Relaxed structures from a DFT study of these cases:
- an O vacancy with 2 N in place of 2 O beside it near the interface of amorphous Al2O3 on bixbyite In2O3(001)
- an O vacancy near the interface of amorphous Al2O3 on bixbyite In2O3(001)

They can include metastable forms and reference structures, such as a clean host or a free molecule. Learned potentials proposed many of the starting structures, and made any amorphous part.

A periodic cell (Al44In48N2O135, charge +4, net moment 2 μB), relaxed in HSE06:
229
Lattice="10.1571 0 0 0 10.1571 0 0 0 26.5713" pbc="T T T"
O 6.453 4.048 0.139
O 1.966 4.499 0.314
O 3.911 9.543 0.359
In 2.781 7.88 0.953
In 7.876 2.75 1.125
In 0.066 4.967 1.078
In 7.621 7.817 1.18
In 0.201 9.954 1.166
In 5.31 0.638 1.265
In 2.724 2.813 1.292
In 5.385 5.471 1.277
O 1.084 6.633 1.928
O 9.313 1.341 2.148
O 6.304 9.142 2.157
O 4.229 4.076 2.259
O 3.988 6.812 2.342
O 1.738 9.233 2.429
O 8.735 4.191 2.485
O 6.795 6.399 2.539
O 9.059 8.762 2.514
O 3.669 1.387 2.578
O 6.507 1.787 2.646
O 1.365 3.767 2.717
In 2.731 5.267 3.343
In 7.803 0.193 3.369
In 0.463 7.836 3.643
In 9.981 2.745 3.719
In 5.527 7.812 3.692
In 4.935 2.706 3.795
In 2.675 0.193 4.019
In 7.78 5.26 4.075
O 1.348 1.737 4.835
O 1.71 6.407 4.777
O 9.108 6.847 4.798
O 4.003 8.755 4.773
O 8.736 1.319 4.909
O 6.447 3.702 4.876
O 3.671 4.163 4.938
O 6.776 9.24 4.894
O 6.314 6.467 5.246
O 1.247 9.143 5.219
O 4.118 1.362 5.312
O 9.183 4.067 5.278
In 0.136 0.516 6.221
In 2.687 2.724 6.229
In 0.146 5.615 6.192
In 2.663 7.8 6.189
In 7.747 7.812 6.209
In 5.225 9.989 6.249
In 7.769 2.719 6.271
In 5.221 4.921 6.256
O 1.258 4.072 7.185
O 4.075 6.452 7.19
O 9.163 9.149 7.193
O 6.33 1.37 7.311
O 8.708 6.379 7.543
O 1.7 1.3 7.578
O 6.764 4.132 7.607
O 1.321 6.832 7.6
O 3.637 9.202 7.554
O 9.088 1.731 7.682
O 4.009 3.678 7.703
O 6.404 8.76 7.669
In 7.74 0.179 8.446
In 2.661 5.256 8.398
In 0.496 2.718 8.726
In 4.848 7.771 8.734
In 9.921 7.792 8.715
In 5.543 2.727 8.815
In 2.659 0.16 9.067
In 7.734 5.28 9.077
O 9.104 3.693 9.82
O 4.022 1.692 9.934
O 6.361 6.806 9.902
O 1.306 8.756 9.851
O 1.691 4.135 9.963
O 3.619 6.349 9.964
O 8.689 9.221 9.953
O 6.766 1.294 10.178
O 9.134 6.465 10.303
O 4.06 9.111 10.318
O 1.265 1.363 10.351
O 6.346 4.051 10.373
In 0.103 4.911 11.219
In 2.64 7.787 11.243
In 0.133 9.97 11.236
In 5.141 0.434 11.314
In 2.692 2.707 11.259
In 7.842 2.769 11.251
In 5.188 5.573 11.311
In 7.684 7.782 11.263
O 4.064 4.009 12.25
O 1.18 6.444 12.227
O 9.18 1.344 12.318
O 6.328 9.189 12.337
O 8.73 4.184 12.58
O 9.117 8.709 12.605
O 1.376 3.607 12.725
O 6.732 6.379 12.707
O 3.96 6.869 12.699
O 1.649 9.147 12.658
O 3.763 1.268 12.833
O 6.733 1.851 13.321
In 2.588 5.318 13.34
In 7.865 10.149 13.468
In 10.054 2.635 13.778
In 0.348 7.678 13.806
In 5.483 7.572 13.988
In 4.411 2.839 14.143
In 7.842 5.322 14.239
In 2.634 10.122 14.183
N 6.475 2.397 14.52
O 3.811 4.656 14.816
O 8.688 7.207 14.871
O 1.298 6.092 15.022
O 4.152 8.913 14.962
O 1.232 1.301 15.065
O 6.69 9.326 15.101
O 8.874 0.898 15.209
N 9.073 3.809 15.331
O 6.214 5.997 15.449
O 1.161 8.761 15.506
O 3.766 1.316 15.79
Al 7.987 2.334 15.796
Al 5.069 10.1 15.87
Al 0.349 4.816 15.997
Al 7.86 8.28 16.014
Al 0.133 0.055 16.107
O 1.773 3.765 16.272
Al 3.329 4.768 16.475
Al 2.068 2.011 16.649
Al 1.563 7.226 16.674
O 9.11 9.075 16.982
O 4.629 3.896 17.222
Al 6.448 5.957 17.236
O 0.211 6.116 17.213
O 3.001 6.279 17.322
O 6.839 7.694 17.285
O 7.36 2.146 17.435
O 0.843 0.936 17.507
O 5.635 10.107 17.484
O 7.912 5.164 17.758
O 1.301 8.356 18.108
O 2.408 2.669 18.442
Al 7.879 3.529 18.427
O 9.65 3.689 18.443
Al 5.846 8.544 18.444
Al 9.72 8.434 18.527
Al 6.543 0.956 18.669
Al 4.13 3.17 18.688
Al 9.613 5.537 18.693
O 5.627 6.141 18.8
O 4.18 8.233 18.812
Al 0.87 0.751 19.315
Al 1.032 3.484 19.322
Al 3.89 6.401 19.278
Al 2.572 8.643 19.307
O 4.965 1.747 19.43
O 9.118 7.077 19.514
O 6.863 9.48 19.517
O 6.633 3.806 19.615
O 9.716 9.737 19.692
O 2.481 0.169 19.793
O 3.768 4.532 19.773
O 0.852 5.113 19.902
O 7.711 1.519 20.011
O 2.422 7.134 20.188
O 0.433 2.145 20.312
Al 6.051 5.361 20.469
Al 8.18 9.96 20.718
Al 3.995 0.909 20.821
Al 6.481 2.571 20.939
O 4.733 6.529 21.033
Al 8.632 6.92 21.283
Al 1.583 6.109 21.403
Al 3.788 4.049 21.478
O 7.441 5.71 21.462
Al 9.292 2.31 21.613
O 3.17 2.357 21.609
O 5.607 1.211 21.774
O 5.497 4.018 21.776
O 7.851 8.461 21.8
O 3.776 9.502 21.815
O 9.125 0.595 22.094
O 7.776 3.03 22.054
O 10.075 6.275 22.091
Al 4.072 7.713 22.139
O 2.374 4.661 22.256
O 0.128 3.42 22.572
O 2.465 7.28 22.736
Al 1.792 2.828 22.789
O 1.487 0.961 22.99
Al 6.957 4.232 23.121
Al 2.949 10.149 23.236
Al 9.989 5.025 23.404
Al 6.913 8.37 23.373
Al 10.155 0.102 23.455
Al 5.736 1.206 23.527
O 5.208 7.789 23.529
O 6.909 10.071 24.036
O 8.447 4.757 24.146
O 6.155 5.468 24.105
O 0.178 8.587 24.055
O 4.111 0.931 24.156
O 6.164 2.778 24.159
O 7.96 7.461 24.428
Al 1.835 7.628 24.387
O 0.952 5.886 24.549
O 1.718 3.215 24.562
O 2.517 9.307 24.682
O 9.511 1.096 24.816
Al 4.849 6.403 24.873
O 4.12 4.622 25.204
Al 2.355 4.901 25.248
Al 7.492 5.882 25.235
Al 7.945 0.409 25.418
Al 9.422 7.828 25.431
O 3.142 6.833 25.475
Al 0.51 2.314 25.564
Al 5.26 3.305 25.584
Al 3.235 0.513 25.762
O 6.028 6.747 26.28
O 8.642 9.211 26.352
O 1.604 1.212 26.534
O 6.958 1.231 26.547
O 4.219 2.058 26.451
O 9.602 3.267 26.547
O 8.791 6.407 26.53
O 0.845 8.098 26.494

A periodic cell (Al44In48O138), relaxed in r2SCAN:
230
Lattice="10.1571 0 0 0 10.1571 0 0 0 26.5713" pbc="T T T"
O 6.477 4.055 0.121
O 1.994 4.525 0.293
O 3.885 9.518 0.343
In 2.689 7.812 0.934
In 0.222 9.871 1.05
In 7.889 2.734 1.105
In 0.098 4.99 1.08
In 7.61 7.787 1.125
In 5.305 0.611 1.236
In 2.717 2.792 1.248
In 5.364 5.466 1.259
O 9.328 1.276 2.081
O 1.21 6.464 2.13
O 6.314 9.125 2.122
O 4.212 4.062 2.23
O 4.014 6.824 2.324
O 1.724 9.203 2.404
O 3.674 1.355 2.548
O 8.748 4.164 2.472
O 6.809 6.372 2.52
O 9.08 8.689 2.459
O 6.515 1.77 2.623
O 1.377 3.655 2.683
In 7.83 0.146 3.312
In 2.666 5.27 3.307
In 0.483 7.784 3.64
In 9.981 2.693 3.679
In 5.525 7.788 3.66
In 4.924 2.697 3.764
In 2.668 0.169 3.991
In 7.793 5.245 4.055
O 1.349 1.714 4.828
O 6.448 3.699 4.823
O 9.11 6.827 4.795
O 4.004 8.736 4.758
O 6.794 9.209 4.848
O 8.746 1.284 4.859
O 3.657 4.155 4.904
O 1.732 6.373 4.874
O 6.314 6.456 5.229
O 1.251 9.121 5.206
O 4.099 1.348 5.276
O 9.207 4.045 5.253
In 0.151 0.502 6.217
In 2.681 2.717 6.219
In 7.777 2.705 6.226
In 5.217 4.916 6.236
In 0.157 5.598 6.217
In 2.671 7.787 6.218
In 7.753 7.79 6.203
In 5.226 9.973 6.207
O 6.338 1.367 7.168
O 1.263 4.056 7.199
O 4.097 6.45 7.205
O 9.183 9.122 7.177
O 6.789 4.132 7.549
O 8.721 6.365 7.546
O 3.639 9.213 7.549
O 1.717 1.285 7.579
O 9.112 1.724 7.631
O 1.332 6.824 7.648
O 6.406 8.751 7.624
O 4.016 3.672 7.667
In 7.753 0.162 8.399
In 2.677 5.248 8.434
In 0.497 2.698 8.755
In 5.556 2.702 8.758
In 4.861 7.803 8.763
In 9.935 7.782 8.762
In 2.667 0.167 9.11
In 7.75 5.254 9.086
O 9.101 3.666 9.82
O 6.771 1.274 9.917
O 4.006 1.735 9.926
O 6.405 6.835 9.866
O 1.32 8.752 9.888
O 8.709 9.203 9.947
O 1.711 4.12 9.977
O 3.629 6.383 9.973
O 6.335 4.069 10.287
O 9.168 6.438 10.327
O 4.078 9.157 10.33
O 1.236 1.352 10.364
In 7.765 2.695 11.232
In 5.192 0.542 11.335
In 2.673 2.672 11.34
In 0.126 4.878 11.273
In 5.23 5.605 11.285
In 2.671 7.822 11.305
In 7.721 7.789 11.309
In 0.109 9.955 11.314
O 4.114 4.042 12.193
O 6.284 9.14 12.239
O 9.132 1.309 12.321
O 1.227 6.43 12.294
O 8.729 4.098 12.543
O 6.409 1.833 12.611
O 1.355 3.638 12.746
O 6.767 6.34 12.652
O 4.005 6.888 12.716
O 9.094 8.719 12.694
O 1.675 9.184 12.685
O 3.628 1.337 12.858
In 2.694 5.275 13.362
In 7.631 0.136 13.503
In 9.979 2.608 13.805
In 0.407 7.728 13.844
In 4.933 2.796 13.86
In 5.522 7.758 13.931
In 7.853 5.23 14.116
In 2.613 0.052 14.284
O 3.959 4.545 14.826
O 7.065 8.843 14.861
O 1.064 1.347 15.029
O 6.609 3.673 15.039
O 9.062 6.73 15.019
O 4.22 9.073 14.989
O 8.661 1.21 15.161
O 5.848 1.271 15.157
O 9.367 4.048 15.151
O 1.613 6.21 15.155
O 6.321 6.415 15.479
O 1.246 8.86 15.508
Al 7.252 2.112 15.805
Al 0.315 5.132 15.893
Al 10.13 0.18 16.035
Al 7.859 7.783 16
Al 4.836 0.171 16.086
O 3.374 1.201 16.233
O 1.652 3.86 16.269
Al 3.148 4.844 16.359
Al 6.069 4.882 16.351
Al 1.902 2.084 16.695
Al 1.588 7.422 16.746
O 9.161 9.016 16.654
O 4.627 4.125 17.202
O 7.523 4.833 17.231
O 0.239 6.228 17.305
O 2.982 6.29 17.401
O 0.612 1.064 17.494
O 5.772 9.895 17.475
O 7.259 2.082 17.569
O 7.508 7.758 17.753
O 1.192 8.448 18.196
Al 9.19 8.326 18.331
O 2.386 2.797 18.42
Al 7.818 3.611 18.363
Al 5.956 8.267 18.545
Al 6.461 0.835 18.716
Al 4.11 3.243 18.659
O 9.555 3.935 18.667
O 4.111 8.288 18.651
Al 10.027 5.645 18.915
Al 3.86 6.442 19.074
Al 0.665 0.556 19.216
O 5.673 6.524 19.177
O 4.9 1.77 19.349
Al 2.557 8.687 19.295
Al 1.004 3.402 19.38
O 9.409 9.652 19.528
O 6.663 3.896 19.65
O 3.908 4.631 19.728
O 9.199 6.986 19.656
O 6.614 9.446 19.732
O 2.352 0.203 19.799
O 1.154 5.053 19.993
O 7.634 1.469 20.067
O 0.323 2.016 20.203
O 2.552 7.184 20.259
Al 6.036 5.411 20.544
Al 8.053 9.912 20.738
Al 3.922 0.989 20.766
Al 6.473 2.595 20.93
Al 8.636 6.873 21.363
Al 9.254 2.254 21.53
O 3.143 2.506 21.503
Al 3.862 4.355 21.521
Al 1.664 6.182 21.512
O 4.596 6.186 21.518
O 7.412 5.688 21.633
O 5.536 1.244 21.744
O 5.531 3.935 21.815
O 7.835 8.408 21.844
O 3.765 9.506 21.774
O 9.118 0.543 22.05
O 7.786 2.991 22.069
O 10.107 6.218 22.102
Al 4.02 7.702 22.186
O 0.143 3.395 22.446
O 2.387 4.723 22.397
Al 1.827 2.875 22.725
O 2.398 7.369 22.807
O 1.501 0.995 22.942
Al 6.987 4.269 23.062
Al 2.952 0.013 23.19
Al 0.008 0.114 23.396
Al 10.039 4.961 23.401
Al 6.91 8.352 23.4
Al 5.731 1.23 23.481
O 5.193 7.831 23.579
O 0.129 8.61 23.951
O 6.901 10.077 24.006
O 4.106 0.968 24.122
O 8.486 4.716 24.145
O 6.178 5.447 24.138
O 6.207 2.76 24.171
O 7.965 7.43 24.446
O 1.659 3.26 24.52
Al 1.778 7.719 24.495
O 0.911 5.906 24.582
O 2.523 9.363 24.647
O 9.514 1.107 24.779
Al 4.866 6.412 24.858
O 4.121 4.613 25.193
Al 2.353 4.939 25.213
Al 7.532 5.834 25.24
Al 7.948 0.412 25.375
Al 9.472 7.827 25.395
Al 0.503 2.321 25.53
O 3.153 6.83 25.458
Al 5.28 3.309 25.556
Al 3.245 0.505 25.731
O 6.042 6.756 26.285
O 0.891 8.125 26.332
O 8.626 9.198 26.304
O 4.243 2.053 26.429
O 1.623 1.233 26.487
O 6.968 1.214 26.53
O 9.618 3.272 26.541
O 8.819 6.377 26.535
